Relaxed surfaces of Pd4GeAs3 (Pm)

Miller indices refer to the conventional cell with roughly a = 5.8 Å, b = 3.6 Å, c = 6.3 Å, beta = 90.1°. A slab's termination, or an adsorbate's site, needn't be the most stable one. Unless it was free, the lattice is the bulk crystal's, which may come from another functional.

A (011) slab (12 As, 4 Ge and 16 Pd atoms), relaxed in r2SCAN with the first 12 atoms held:
32
Lattice="5.7086 0 0 0.0295 7.3735 0 0 0 26.1095" pbc="T T F"
Pd 2.796 1.843 11.282
Pd 0.112 5.559 11.299
Pd 5.699 2.337 11.573
Pd 2.934 6.057 11.593
Ge 1.155 0.246 12.515
As 1.72 3.929 12.513
As 4.039 2.076 13.595
As 4.601 5.773 13.601
Pd 0.112 3.655 14.527
Pd 2.826 7.312 14.509
Pd 5.699 0.433 14.801
Pd 2.934 4.152 14.82
As 4.694 2.069 7.288
As 3.836 5.747 7.274
Pd 2.88 3.496 8.318
Pd 5.693 7.19 8.253
Pd 5.628 4.274 8.439
Pd 2.923 0.589 8.47
Ge 0.99 2.043 9.118
As 1.843 5.743 9.098
As 4.564 0.283 10.448
As 4.075 3.946 10.451
As 1.678 2.048 15.681
Ge 1.233 5.735 15.683
As 3.902 0.236 17.044
As 4.757 3.923 17.005
Pd 0.148 1.672 17.724
Pd 2.843 5.369 17.665
Pd 2.871 2.482 17.826
Pd 0.112 6.166 17.829
As 1.927 0.209 18.854
Ge 1.062 3.918 18.862

A (11-1) slab (12 As, 4 Ge and 16 Pd atoms), relaxed in r2SCAN with the first 14 atoms held:
32
Lattice="6.8287 0 0 -2.0317 7.0882 0 0 0 25.2949" pbc="T T F"
Ge -1.091 3.91 10.876
As 0.385 0.496 11.148
Pd 3.736 5.507 11.119
As 1.32 6.517 11.35
Pd 4.842 1.506 11.411
As 2.793 3.117 11.613
Pd 0.371 2.711 12.542
Pd -0.747 5.677 12.753
Ge 3.681 5.302 13.682
Pd 1.68 6.899 13.926
As 5.157 1.888 13.955
As 1.296 0.82 14.156
Pd 2.785 2.898 14.218
As 0.737 4.509 14.42
Pd 3.082 3.121 7.832
Ge 0.692 2.569 8.034
As 0.441 6.212 8.349
As 3.14 5.421 8.363
Pd -1.212 4.375 8.504
Pd 6.773 0.147 8.706
As 4.89 1.867 8.851
Pd 2.381 1.215 9.73
Pd 1.292 4.265 10
Pd 5.171 4.136 15.317
Pd 6.129 0.038 15.548
Ge 1.587 6.541 16.488
Pd 1.716 1.111 16.582
Pd 0.808 3.995 16.834
As 6.013 2.142 16.942
As 3.257 2.963 16.895
As -1.104 5.821 17.281
Pd 3.344 5.249 17.473

A (011) slab (9 As, 3 Ge and 12 Pd atoms), relaxed in r2SCAN with the first 8 atoms held:
24
Lattice="5.7086 0 0 0.0295 7.3735 0 0 0 22.8822" pbc="T T F"
As 4.571 0.304 10.374
As 4.039 3.98 10.367
Pd 2.796 1.843 11.282
Pd 0.112 5.559 11.299
Pd 5.699 2.337 11.573
Pd 2.934 6.057 11.593
Ge 1.155 0.246 12.515
As 1.72 3.929 12.513
As 4.701 2.112 7.271
As 3.809 5.793 7.251
Pd 2.87 3.536 8.247
Pd 5.691 7.238 8.203
Pd 2.912 0.632 8.437
Pd 5.62 4.311 8.4
Ge 0.991 2.089 9.138
As 1.83 5.785 9.091
As 3.9 2.098 13.803
As 4.735 5.796 13.765
Pd 0.142 3.545 14.498
Pd 2.826 7.234 14.459
Pd 0.071 0.669 14.664
Pd 2.862 4.351 14.67
As 1.953 2.079 15.627
Ge 1.021 5.786 15.633

A (011) slab (9 As, 3 Ge and 12 Pd atoms), relaxed in r2SCAN with the first 14 atoms held:
24
Lattice="5.7086 0 0 0.0295 7.3735 0 0 0 22.8822" pbc="T T F"
As 1.953 2.079 6.005
Ge 1.021 5.786 5.999
Pd 0.071 0.669 6.968
Pd 2.862 4.351 6.962
Pd 0.142 3.545 7.135
Pd 2.826 7.234 7.173
As 3.9 2.098 7.829
As 4.735 5.796 7.867
Ge 1.155 0.246 9.117
As 1.72 3.929 9.12
Pd 2.934 6.057 10.039
Pd 5.699 2.337 10.059
Pd 0.112 5.559 10.333
Pd 2.796 1.843 10.35
As 4.555 0.285 11.138
As 4.084 3.947 11.142
Ge 1.004 2.067 12.474
As 1.852 5.762 12.501
Pd 2.93 0.609 13.135
Pd 5.635 4.289 13.159
Pd 2.903 3.515 13.284
Pd 5.692 7.216 13.32
As 4.712 2.086 14.296
As 3.829 5.765 14.314

A (011) slab with H added as an adsorbate (9 As, 3 Ge, 1 H and 12 Pd atoms), relaxed in r2SCAN with the first 14 atoms held:
25
Lattice="5.7086 0 0 0.0295 7.3735 0 0 0 22.8822" pbc="T T F"
As 4.701 2.112 6.021
As 3.809 5.793 6.001
Pd 2.87 3.536 6.997
Pd 5.691 7.238 6.953
Pd 2.912 0.632 7.187
Pd 5.62 4.311 7.15
As 1.83 5.785 7.841
Ge 0.991 2.089 7.888
As 4.571 0.304 9.124
As 4.039 3.98 9.117
Pd 2.796 1.843 10.032
Pd 0.112 5.559 10.049
Pd 5.699 2.337 10.323
Pd 2.934 6.057 10.343
Ge 1.191 0.266 11.138
As 1.703 3.94 11.124
As 3.875 2.132 12.491
As 4.717 5.833 12.484
Pd 0.13 3.572 13.171
Pd 2.812 7.286 13.196
Pd 0.072 0.715 13.289
Pd 2.863 4.345 13.326
Ge 1.038 5.808 14.187
As 1.911 2.118 14.347
H 0.438 5.854 15.608

A (011) slab with H added as an adsorbate (9 As, 3 Ge, 1 H and 12 Pd atoms), relaxed in r2SCAN with the first 14 atoms held:
25
Lattice="5.7086 0 0 0.0295 7.3735 0 0 0 22.8822" pbc="T T F"
As 4.701 2.112 6.021
As 3.809 5.793 6.001
Pd 2.87 3.536 6.997
Pd 5.691 7.238 6.953
Pd 2.912 0.632 7.187
Pd 5.62 4.311 7.15
As 1.83 5.785 7.841
Ge 0.991 2.089 7.888
As 4.571 0.304 9.124
As 4.039 3.98 9.117
Pd 2.796 1.843 10.032
Pd 0.112 5.559 10.049
Pd 5.699 2.337 10.323
Pd 2.934 6.057 10.343
Ge 1.206 0.26 11.191
As 1.682 3.949 11.179
As 4.743 5.806 12.367
As 3.877 2.118 12.512
Pd 0.122 3.562 13.214
Pd 2.879 7.273 13.177
Pd 0.067 0.647 13.338
Pd 2.88 4.338 13.371
As 1.896 2.082 14.344
H 2.545 5.846 14.327
Ge 0.7 5.744 14.525

A (011) slab with CO added as an adsorbate (9 As, 1 C, 3 Ge, 1 O and 12 Pd atoms), relaxed in r2SCAN with the first 14 atoms held:
26
Lattice="5.7086 0 0 0.0295 7.3735 0 0 0 22.8822" pbc="T T F"
As 4.701 2.112 6.021
As 3.809 5.793 6.001
Pd 2.87 3.536 6.997
Pd 5.691 7.238 6.953
Pd 2.912 0.632 7.187
Pd 5.62 4.311 7.15
As 1.83 5.785 7.841
Ge 0.991 2.089 7.888
As 4.571 0.304 9.124
As 4.039 3.98 9.117
Pd 2.796 1.843 10.032
Pd 0.112 5.559 10.049
Pd 5.699 2.337 10.323
Pd 2.934 6.057 10.343
Ge 1.151 0.242 11.117
As 1.704 3.964 11.256
As 4.565 5.759 12.392
As 3.741 2.085 12.512
Pd 5.712 3.529 13.144
Pd 2.669 7.202 13.147
Pd 5.618 0.642 13.213
Pd 2.711 4.282 13.645
Ge 0.744 5.826 14.324
As 1.724 1.906 14.368
C 3.364 4.483 15.499
O 3.646 4.546 16.598

A (011) slab with CO added as an adsorbate (9 As, 1 C, 3 Ge, 1 O and 12 Pd atoms), relaxed in r2SCAN with the first 14 atoms held:
26
Lattice="5.7086 0 0 0.0295 7.3735 0 0 0 22.8822" pbc="T T F"
As 1.953 2.079 6.005
Ge 1.021 5.786 5.999
Pd 0.071 0.669 6.968
Pd 2.862 4.351 6.962
Pd 0.142 3.545 7.135
Pd 2.826 7.234 7.173
As 3.9 2.098 7.829
As 4.735 5.796 7.867
Ge 1.155 0.246 9.117
As 1.72 3.929 9.12
Pd 2.934 6.057 10.039
Pd 5.699 2.337 10.059
Pd 0.112 5.559 10.333
Pd 2.796 1.843 10.35
As 4.575 0.295 11.1
As 4.058 3.945 11.252
Ge 1.157 2.146 12.393
As 2.007 5.817 12.488
Pd 3.082 0.696 13.145
Pd 0.046 4.342 13.138
Pd 0.143 7.257 13.218
Pd 3.015 3.626 13.595
As 4.984 2.071 14.271
As 4.036 5.996 14.368
C 2.289 3.494 15.436
O 1.981 3.429 16.526

A (011) slab with CO added as an adsorbate (9 As, 1 C, 3 Ge, 1 O and 12 Pd atoms), relaxed in r2SCAN with the first 14 atoms held:
26
Lattice="5.7086 0 0 0.0295 7.3735 0 0 0 22.8822" pbc="T T F"
As 4.701 2.112 6.021
As 3.809 5.793 6.001
Pd 2.87 3.536 6.997
Pd 5.691 7.238 6.953
Pd 2.912 0.632 7.187
Pd 5.62 4.311 7.15
As 1.83 5.785 7.841
Ge 0.991 2.089 7.888
As 4.571 0.304 9.124
As 4.039 3.98 9.117
Pd 2.796 1.843 10.032
Pd 0.112 5.559 10.049
Pd 5.699 2.337 10.323
Pd 2.934 6.057 10.343
Ge 1.176 0.252 11.147
As 1.689 3.951 11.245
As 3.902 2.047 12.414
As 4.738 5.806 12.397
Pd 2.839 7.226 13.098
Pd 0.049 0.634 13.303
Pd 0.048 3.563 13.473
Pd 2.885 4.251 13.524
As 1.847 1.953 14.408
Ge 1.099 5.866 14.363
C 4.288 3.978 15.058
O 4.384 3.925 16.205

A (011) slab (9 As, 3 Ge and 12 Pd atoms), relaxed in HSE06+D4 with the first 14 atoms held:
24
Lattice="5.7086 0 0 0.0295 7.3735 0 0 0 22.8822" pbc="T T F"
As 4.701 2.112 6.021
As 3.809 5.793 6.001
Pd 2.87 3.536 6.997
Pd 5.691 7.238 6.953
Pd 2.912 0.632 7.187
Pd 5.62 4.311 7.15
As 1.83 5.785 7.841
Ge 0.991 2.089 7.888
As 4.571 0.304 9.124
As 4.039 3.98 9.117
Pd 2.796 1.843 10.032
Pd 0.112 5.559 10.049
Pd 5.699 2.337 10.323
Pd 2.934 6.057 10.343
Ge 1.161 0.256 11.058
As 1.71 3.96 11.056
As 3.907 2.273 12.419
As 4.783 5.97 12.399
Pd 2.831 0.052 12.964
Pd 0.153 3.724 13.048
Pd 2.871 4.55 13.143
Pd 0.101 0.861 13.185
As 1.963 2.29 14.15
Ge 1.071 5.988 14.188

A (011) slab with H added as an adsorbate (9 As, 3 Ge, 1 H and 12 Pd atoms), relaxed in HSE06+D4 with the first 14 atoms held:
25
Lattice="5.7086 0 0 0.0295 7.3735 0 0 0 22.8822" pbc="T T F"
As 4.701 2.112 6.021
As 3.809 5.793 6.001
Pd 2.87 3.536 6.997
Pd 5.691 7.238 6.953
Pd 2.912 0.632 7.187
Pd 5.62 4.311 7.15
As 1.83 5.785 7.841
Ge 0.991 2.089 7.888
As 4.571 0.304 9.124
As 4.039 3.98 9.117
Pd 2.796 1.843 10.032
Pd 0.112 5.559 10.049
Pd 5.699 2.337 10.323
Pd 2.934 6.057 10.343
Ge 1.162 0.27 11.042
As 1.725 3.952 11.037
As 3.861 2.291 12.393
As 4.734 6.003 12.381
Pd 2.791 0.086 13.025
Pd 0.124 3.748 13.021
Pd 0.064 0.89 13.153
Pd 2.873 4.528 13.156
Ge 1.06 5.985 14.027
As 1.911 2.308 14.169
H 0.47 6.03 15.454

A (011) slab with CO added as an adsorbate (9 As, 1 C, 3 Ge, 1 O and 12 Pd atoms), relaxed in HSE06+D4 with the first 14 atoms held:
26
Lattice="5.7086 0 0 0.0295 7.3735 0 0 0 22.8822" pbc="T T F"
As 4.701 2.112 6.021
As 3.809 5.793 6.001
Pd 2.87 3.536 6.997
Pd 5.691 7.238 6.953
Pd 2.912 0.632 7.187
Pd 5.62 4.311 7.15
As 1.83 5.785 7.841
Ge 0.991 2.089 7.888
As 4.571 0.304 9.124
As 4.039 3.98 9.117
Pd 2.796 1.843 10.032
Pd 0.112 5.559 10.049
Pd 5.699 2.337 10.323
Pd 2.934 6.057 10.343
Ge 1.138 0.247 11.039
As 1.732 3.975 11.177
As 4.589 5.806 12.302
As 3.736 2.14 12.448
Pd 5.708 3.583 13.041
Pd 2.693 7.254 13.01
Pd 5.614 0.703 13.113
Pd 2.715 4.343 13.514
As 1.756 1.966 14.204
Ge 0.76 5.888 14.191
C 3.364 4.559 15.365
O 3.672 4.633 16.448
